Relaxed crystal structures

CdZn2Te3 (Cc), relaxed in HSEsol:
{"group": "Cc", "cell": {"a": 7.592, "b": 13.171, "c": 7.577, "beta": 109.23}, "sites": [["Cd", "4a", 0, 0.086, 0], ["Zn", "4a", 0.0006, 0.4169, 0.0013], ["Zn", "4a", 0.0008, 0.2537, 0.502], ["Te", "4a", 0.1105, 0.418, 0.3699], ["Te", "4a", 0.1324, 0.2591, 0.8713], ["Te", "4a", 0.135, 0.0918, 0.3889]]}

Cu2CdSnTe2Se2 (Fmm2), relaxed in HSEsol:
{"group": "Fmm2", "cell": {"a": 8.455, "b": 8.537, "c": 11.769}, "sites": [["Cu", "8b", 0.25, 0.25, 0], ["Cd", "4a", 0, 0, 0.2276], ["Sn", "4a", 0, 0, 0.7334], ["Te", "8c", 0, 0.2491, 0.8787], ["Se", "8d", 0.2407, 0, 0.5999]]}

CsSmCdTe3 (Cmcm), relaxed in HSEsol:
{"group": "Cmcm", "cell": {"a": 4.513, "b": 16.853, "c": 11.82}, "sites": [["Cs", "4c", 0, 0.2508, 0.25], ["Sm", "4a", 0, 0, 0], ["Cd", "4c", 0, 0.5368, 0.25], ["Te", "4c", 0, 0.9338, 0.25], ["Te", "8f", 0, 0.3761, 0.5508]]}
